Relaxed structures: I41/a ZrGeO4(112) on P63/mmc MoTe2(0001)

1 cell of ZrGeO4(112) on 4 of MoTe2(0001), with [11-1] along [1-100]; the film is strained by +3.0% and −2.5% in the plane and −0.1% along its normal. The learned potential PET-MAD placed the film on the substrate, for up to three pairs of terminations. DFT then relaxed up to 6 Å on each side of the interface, with the rest of the substrate held and the rest of the film rigid, and the same atoms of each slab alone.

The interface (14 Ge, 16 Mo, 56 O, 32 Te and 14 Zr atoms), relaxed in r2SCAN+rVV10:
132
Lattice="0 6.1415 0 -7.0916 0 0 0 0 60.48" pbc="T T F"
Te -5.324 1.024 6.864
Te -1.778 1.024 6.864
Te -3.551 4.094 6.864
Te -0.005 4.094 6.864
Mo -3.553 2.048 8.653
Mo -0.007 2.048 8.653
Mo -5.326 5.119 8.653
Mo -1.78 5.119 8.653
Te -5.325 1.024 10.447
Te -1.779 1.024 10.447
Te -3.552 4.094 10.447
Te -0.006 4.094 10.447
Te -3.546 2.047 13.925
Te 0 2.047 13.925
Te -5.319 5.118 13.925
Te -1.773 5.118 13.925
Mo -5.319 1.024 15.72
Mo -1.773 1.024 15.72
Mo -3.546 4.094 15.72
Mo 0 4.094 15.72
Te -3.546 2.047 17.516
Te 0 2.047 17.516
Te -5.319 5.118 17.516
Te -1.773 5.118 17.516
Te -5.319 1.024 21.045
Te -1.773 1.024 21.045
Te -3.546 4.094 21.045
Te 0 4.094 21.045
Mo -3.546 2.047 22.84
Mo 0 2.047 22.84
Mo -5.319 5.118 22.84
Mo -1.773 5.118 22.84
Te -5.319 1.024 24.635
Te -1.773 1.024 24.635
Te -3.546 4.094 24.635
Te 0 4.094 24.635
Te -3.555 2.048 28.129
Te -0.01 2.063 28.141
Te -5.339 5.143 28.108
Te -1.79 5.138 28.133
Mo -5.326 1.027 29.93
Mo -1.781 1.039 29.943
Mo -3.586 4.105 29.9
Mo -0.001 4.125 29.916
Te -7.09 2.096 31.702
Te -3.557 2.073 31.695
Te -5.329 5.129 31.734
Te -1.813 5.096 31.69
O -0.472 0.258 34.114
O -3.216 0.288 34.459
O -4.977 2.69 34.761
O -1.92 2.792 34.85
Zr -1.71 5.077 35.123
Zr -7.036 1.759 35.207
Ge -3.43 1.863 35.157
O -6.896 4.04 35.222
Ge -5.276 4.56 35.679
O -5.578 0.187 35.997
O -3.554 4.439 36.079
O -1.351 0.544 36.431
O -3.725 1.895 36.957
O -6.603 2.104 37.315
O -1.394 4.215 37.366
O -5.45 4.434 37.661
Zr -5.154 0.604 38.042
Ge -7.005 3.616 38.097
Zr -3.316 3.595 38.104
Ge -1.611 0.464 38.16
O -3.192 5.82 38.374
O -0.03 6.134 38.849
O -1.925 2.058 38.883
O -4.814 2.34 39.244
O -0.166 3.693 39.824
O -2.993 3.943 40.198
O -4.915 5.993 40.236
O -1.802 0.182 40.774
Ge -5.124 2.321 40.988
Zr -1.589 2.377 40.962
Zr -6.903 5.439 40.994
Ge -3.367 5.494 40.967
O -6.688 1.494 41.182
O -3.575 1.826 41.72
O -5.5 3.873 41.758
O -1.236 4.126 42.13
O -3.712 5.526 42.705
O -1.369 1.685 43.117
O -6.539 5.777 43.079
O -5.348 2.016 43.655
Ge -6.912 1.186 43.848
Zr -5.135 4.211 43.843
Zr -3.358 1.131 43.874
Ge -1.578 4.155 43.869
O -3.142 3.328 44.063
O -0.029 3.66 44.601
O -1.954 5.707 44.639
O -4.782 5.959 45.011
O -0.166 1.219 45.586
O -2.993 1.469 45.96
O -4.915 3.519 45.998
O -1.802 3.85 46.536
Ge -3.367 3.02 46.729
Zr -1.589 6.045 46.724
Zr -6.903 2.965 46.755
Ge -5.124 5.988 46.75
O -6.688 5.162 46.944
O -5.5 1.399 47.52
O -3.575 5.494 47.482
O -1.236 1.652 47.892
O -3.686 3.013 48.473
O -6.561 3.287 48.836
O -1.374 5.341 48.862
O -5.294 5.668 49.346
Ge -6.878 4.886 49.543
Ge -1.483 1.734 49.618
Zr -5.17 1.754 49.612
Zr -3.339 4.742 49.681
O -3.039 0.913 50.046
O -0.003 1.125 50.346
O -1.893 3.24 50.408
O -4.759 3.455 50.776
O -0.057 4.798 51.272
O -4.929 0.908 51.636
O -2.895 5.177 51.734
Ge -3.203 0.813 52.029
O -1.582 1.316 52.503
Zr -1.446 3.61 52.509
Zr -6.777 0.246 52.572
Ge -5.056 3.478 52.588
O -6.559 2.538 52.897
O -3.505 2.659 52.981
O -5.286 5.061 53.26
O -0.888 5.072 53.628

The strained slab of I41/a ZrGeO4(112) alone (14 Ge, 56 O and 14 Zr atoms), relaxed in r2SCAN+rVV10:
84
Lattice="0 6.1415 0 -7.0916 0 0 0 0 33.6" pbc="T T F"
O -0.53 0.313 7.029
O -3.229 0.312 7.404
O -4.995 2.719 7.679
O -1.943 2.836 7.766
Zr -7.062 1.775 8.143
Ge -3.447 1.897 8.074
Zr -1.728 5.135 8.08
O -6.915 4.068 8.16
Ge -5.296 4.577 8.627
O -5.606 0.209 8.937
O -3.574 4.47 9.028
O -1.358 0.58 9.382
O -3.741 1.925 9.885
O -6.614 2.133 10.257
O -1.408 4.249 10.31
O -5.466 4.463 10.607
Zr -5.165 0.635 10.976
Ge -7.02 3.642 11.038
Zr -3.333 3.621 11.041
Ge -1.623 0.492 11.113
O -3.205 5.852 11.316
O -0.041 0.025 11.796
O -1.938 2.09 11.824
O -4.825 2.369 12.185
O -0.178 3.724 12.765
O -3.006 3.974 13.139
O -4.928 6.024 13.177
O -1.815 0.213 13.715
Ge -5.136 2.352 13.929
Zr -1.602 2.408 13.904
Zr -6.916 5.47 13.935
Ge -3.379 5.525 13.909
O -6.7 1.525 14.123
O -3.587 1.857 14.661
O -5.512 3.904 14.699
O -1.249 4.157 15.071
O -3.724 5.557 15.646
O -6.552 5.808 16.02
O -1.382 1.716 16.058
O -5.361 2.047 16.596
Ge -6.925 1.217 16.79
Zr -3.37 1.162 16.816
Zr -5.147 4.242 16.785
Ge -1.59 4.186 16.81
O -3.155 3.359 17.005
O -0.042 3.691 17.542
O -1.966 5.737 17.58
O -4.794 5.99 17.952
O -0.178 1.25 18.527
O -3.006 1.5 18.901
O -4.928 3.55 18.939
O -1.815 3.881 19.477
Zr -6.916 2.996 19.697
Ge -3.379 3.051 19.671
Ge -5.136 6.019 19.691
Zr -1.602 6.075 19.666
O -6.7 5.193 19.885
O -3.587 5.525 20.423
O -5.512 1.43 20.461
O -1.249 1.682 20.833
O -3.698 3.043 21.414
O -6.573 3.317 21.778
O -1.387 5.372 21.803
O -5.306 5.699 22.287
Ge -6.891 4.917 22.484
Zr -5.183 1.785 22.553
Ge -1.495 1.765 22.559
Zr -3.351 4.773 22.623
O -3.051 0.944 22.987
O -0.015 1.156 23.287
O -1.906 3.271 23.35
O -4.771 3.486 23.718
O -0.07 4.829 24.213
O -4.942 0.939 24.577
O -2.908 5.208 24.675
Ge -3.215 0.844 24.971
O -1.595 1.347 25.444
Zr -1.459 3.641 25.45
Zr -6.79 0.277 25.514
Ge -5.069 3.509 25.529
O -6.571 2.569 25.838
O -3.518 2.69 25.922
O -5.299 5.092 26.201
O -0.901 5.103 26.57
